Relaxed crystal structures

EuCu3Mn4O12 (Im-3), relaxed in r2SCAN:
{"group": "Im-3", "cell": {"a": 7.248}, "sites": [["Eu", "2a", 0, 0, 0], ["Cu", "6b", 0, 0.5, 0.5], ["Mn", "8c", 0.25, 0.25, 0.25], ["O", "24g", 0, 0.1807, 0.3012]]}

CuMn7O12 (Im-3), relaxed in r2SCAN:
{"group": "Im-3", "cell": {"a": 7.287}, "sites": [["Cu", "2a", 0, 0, 0], ["Mn", "6b", 0, 0.5, 0.5], ["Mn", "8c", 0.25, 0.25, 0.25], ["O", "24g", 0, 0.182, 0.3109]]}

Na4CuMn5O10 (C2/m), relaxed in r2SCAN:
{"group": "C2/m", "cell": {"a": 5.628, "b": 14.295, "c": 5.659, "beta": 112.14}, "sites": [["Mn", "2a", 0, 0, 0], ["Mn", "4g", 0, 0.2002, 0], ["Mn", "4g", 0, 0.3997, 0], ["Cu", "2d", 0, 0.5, 0.5], ["Na", "4h", 0, 0.0994, 0.5], ["Na", "4h", 0, 0.3022, 0.5], ["O", "4i", 0.316, 0, 0.774], ["O", "8j", 0.2944, 0.1995, 0.7934], ["O", "8j", 0.2956, 0.4018, 0.7953]]}

Na4CuMn5O10 (C2/m), relaxed in r2SCAN:
{"group": "C2/m", "cell": {"a": 16.74, "b": 2.849, "c": 9.422, "beta": 106.87}, "sites": [["Cu", "2a", 0, 0, 0], ["Na", "4i", 0.1974, 0, 0.5968], ["Na", "4i", 0.4036, 0, 0.1926], ["Mn", "2c", 0, 0, 0.5], ["Mn", "4i", 0.2067, 0, 0.1005], ["Mn", "4i", 0.3981, 0, 0.7216], ["O", "4i", 0.0201, 0, 0.2217], ["O", "4i", 0.2127, 0, 0.8552], ["O", "4i", 0.4211, 0, 0.4548], ["O", "4i", 0.6265, 0, 0.0615], ["O", "4i", 0.8186, 0, 0.6583]]}

Na4CuGa5O10 (C2/m), no spin, relaxed in r2SCAN:
{"group": "C2/m", "cell": {"a": 16.089, "b": 2.966, "c": 8.656, "beta": 100.78}, "sites": [["Cu", "2a", 0, 0, 0], ["Na", "4i", 0.1994, 0, 0.6004], ["Na", "4i", 0.4024, 0, 0.1953], ["Ga", "2c", 0, 0, 0.5], ["Ga", "4i", 0.2007, 0, 0.1006], ["Ga", "4i", 0.3999, 0, 0.7011], ["O", "4i", 0.015, 0, 0.271], ["O", "4i", 0.2137, 0, 0.874], ["O", "4i", 0.4145, 0, 0.4736], ["O", "4i", 0.6138, 0, 0.075], ["O", "4i", 0.8134, 0, 0.6734]]}

Na4CuMn5O10 (P-1), relaxed in r2SCAN:
{"group": "P-1", "cell": {"a": 3.163, "b": 6.359, "c": 10.631, "alpha": 86.1, "beta": 86.47, "gamma": 95.22}, "sites": [["Cu", "1a", 0, 0, 0], ["Na", "2i", 0.392, 0.1998, 0.197], ["Na", "2i", 0.795, 0.4008, 0.3988], ["Mn", "1c", 0, 0.5, 0], ["Mn", "2i", 0.3717, 0.7096, 0.2006], ["Mn", "2i", 0.7911, 0.9017, 0.401], ["O", "2i", 0.6297, 0.2478, 0.9823], ["O", "2i", 0.9473, 0.4795, 0.1797], ["O", "2i", 0.3479, 0.6766, 0.381], ["O", "2i", 0.758, 0.8756, 0.5829], ["O", "2i", 0.171, 0.0748, 0.7813]]}

Na4CuMn5O10 (C2/m), relaxed in r2SCAN:
{"group": "C2/m", "cell": {"a": 10.799, "b": 2.855, "c": 14.459, "beta": 103.04}, "sites": [["Cu", "2a", 0, 0, 0], ["Na", "4i", 0.2038, 0, 0.3989], ["Na", "4i", 0.383, 0, 0.8054], ["Mn", "2d", 0.5, 0, 0.5], ["Mn", "4i", 0.0902, 0, 0.6958], ["Mn", "4i", 0.3243, 0, 0.0906], ["O", "4i", 0.0497, 0, 0.8806], ["O", "4i", 0.2931, 0, 0.2643], ["O", "4i", 0.4684, 0, 0.6603], ["O", "4i", 0.7052, 0, 0.0683], ["O", "4i", 0.8802, 0, 0.4596]]}

Na4CuMn5O10 (P-1), relaxed in r2SCAN:
{"group": "P-1", "cell": {"a": 5.664, "b": 5.5, "c": 7.669, "alpha": 106.86, "beta": 111.46, "gamma": 82.5}, "sites": [["Cu", "1a", 0, 0, 0], ["Na", "2i", 0.1985, 0.0021, 0.3976], ["Na", "2i", 0.3985, 0.0017, 0.803], ["Mn", "1h", 0.5, 0.5, 0.5], ["Mn", "2i", 0.285, 0.5166, 0.1038], ["Mn", "2i", 0.9044, 0.4907, 0.2992], ["O", "2i", 0.7213, 0.26, 0.0507], ["O", "2i", 0.8796, 0.2935, 0.4606], ["O", "2i", 0.0805, 0.3026, 0.8596], ["O", "2i", 0.2836, 0.2954, 0.2555], ["O", "2i", 0.4776, 0.295, 0.6606]]}

CuMnRhO4 (Imma), relaxed in r2SCAN:
{"group": "Imma", "cell": {"a": 6.051, "b": 5.829, "c": 8.316}, "sites": [["Cu", "4e", 0, 0.75, 0.1178], ["Mn", "4b", 0, 0, 0.5], ["Rh", "4c", 0.25, 0.25, 0.25], ["O", "8h", 0, 0.0172, 0.2693], ["O", "8i", 0.2844, 0.75, 0.9961]]}

Na4CuMn5O10 (P-1), relaxed in r2SCAN+U:
{"group": "P-1", "cell": {"a": 5.65, "b": 5.51, "c": 7.735, "alpha": 107.26, "beta": 111.58, "gamma": 82.36}, "sites": [["Cu", "1a", 0, 0, 0], ["Na", "2i", 0.1986, 0.0019, 0.3978], ["Na", "2i", 0.399, 0.0009, 0.8029], ["Mn", "1h", 0.5, 0.5, 0.5], ["Mn", "2i", 0.2846, 0.5149, 0.103], ["Mn", "2i", 0.9028, 0.4928, 0.2997], ["O", "2i", 0.7177, 0.2619, 0.0504], ["O", "2i", 0.8778, 0.2931, 0.4605], ["O", "2i", 0.08, 0.2997, 0.8592], ["O", "2i", 0.2789, 0.2936, 0.2543], ["O", "2i", 0.4757, 0.2959, 0.6625]]}

Cu3Mn5O12 (Immm), relaxed in r2SCAN:
{"group": "Immm", "cell": {"a": 7.16, "b": 7.169, "c": 7.164}, "sites": [["Cu", "2a", 0, 0, 0], ["Cu", "2b", 0, 0.5, 0.5], ["Cu", "2c", 0.5, 0.5, 0], ["Mn", "2d", 0.5, 0, 0.5], ["Mn", "8k", 0.25, 0.25, 0.25], ["O", "8l", 0, 0.1803, 0.3021], ["O", "8m", 0.3116, 0, 0.1891], ["O", "8n", 0.1808, 0.3047, 0]]}

Na4CuMn5O10 (P-1), relaxed in r2SCAN:
{"group": "P-1", "cell": {"a": 3.161, "b": 5.506, "c": 12.749, "alpha": 107.17, "beta": 89.4, "gamma": 89.62}, "sites": [["Cu", "1a", 0, 0, 0], ["Na", "2i", 0.4071, -0.009, 0.1948], ["Na", "2i", 0.8081, -0.0059, 0.3985], ["Mn", "1e", 0.5, 0.5, 0], ["Mn", "2i", 0.899, 0.4895, 0.1999], ["Mn", "2i", 0.3074, 0.4928, 0.3991], ["O", "2i", 0.5763, 0.2586, 0.0848], ["O", "2i", 0.9081, 0.2835, 0.2988], ["O", "2i", 0.3011, 0.2946, 0.4999], ["O", "2i", 0.6803, 0.3091, 0.7026], ["O", "2i", 0.0925, 0.3079, 0.8981]]}

Na4CuMn5O10 (C2/m), relaxed in r2SCAN:
{"group": "C2/m", "cell": {"a": 24.728, "b": 2.849, "c": 6.225, "beta": 96.54}, "sites": [["Cu", "2b", 0, 0.5, 0], ["Na", "4i", 0.2012, 0, 0.6001], ["Na", "4i", 0.3983, 0, 0.2047], ["Mn", "2c", 0, 0, 0.5], ["Mn", "4i", 0.2006, 0, 0.0986], ["Mn", "4i", 0.3957, 0, 0.7073], ["O", "4i", 0.1075, 0, 0.0904], ["O", "4i", 0.2991, 0, 0.6926], ["O", "4i", 0.4952, 0, 0.2935], ["O", "4i", 0.7007, 0, 0.8918], ["O", "4i", 0.9006, 0, 0.5038]]}

La4CuMn3O12 (P-1), relaxed in r2SCAN:
{"group": "P-1", "cell": {"a": 5.522, "b": 5.497, "c": 7.785, "alpha": 89.81, "beta": 90.02, "gamma": 89.86}, "sites": [["La", "2i", 0.9971, 0.022, 0.2454], ["La", "2i", 0.5073, 0.5267, 0.2449], ["Cu", "1d", 0.5, 0, 0], ["Mn", "1c", 0, 0.5, 0], ["Mn", "1f", 0.5, 0, 0.5], ["Mn", "1g", 0, 0.5, 0.5], ["O", "2i", 0.0668, 0.4941, 0.2505], ["O", "2i", 0.4321, 0.9889, 0.2612], ["O", "2i", 0.7308, 0.2895, 0.0351], ["O", "2i", 0.7899, 0.7727, 0.0332], ["O", "2i", 0.7305, 0.2714, 0.4615], ["O", "2i", 0.7705, 0.7706, 0.4636]]}

La4CuMn3O12 (P-1), relaxed in PBE+U:
{"group": "P-1", "cell": {"a": 5.566, "b": 5.625, "c": 7.884, "alpha": 89.92, "beta": 90.01, "gamma": 89.85}, "sites": [["La", "2i", 0.9931, 0.0366, 0.2456], ["La", "2i", 0.5099, 0.5421, 0.245], ["Cu", "1d", 0.5, 0, 0], ["Mn", "1c", 0, 0.5, 0], ["Mn", "1f", 0.5, 0, 0.5], ["Mn", "1g", 0, 0.5, 0.5], ["O", "2i", 0.077, 0.4841, 0.2506], ["O", "2i", 0.4221, 0.9815, 0.2585], ["O", "2i", 0.7212, 0.2963, 0.0396], ["O", "2i", 0.7955, 0.7818, 0.0398], ["O", "2i", 0.718, 0.2852, 0.456], ["O", "2i", 0.7815, 0.786, 0.457]]}
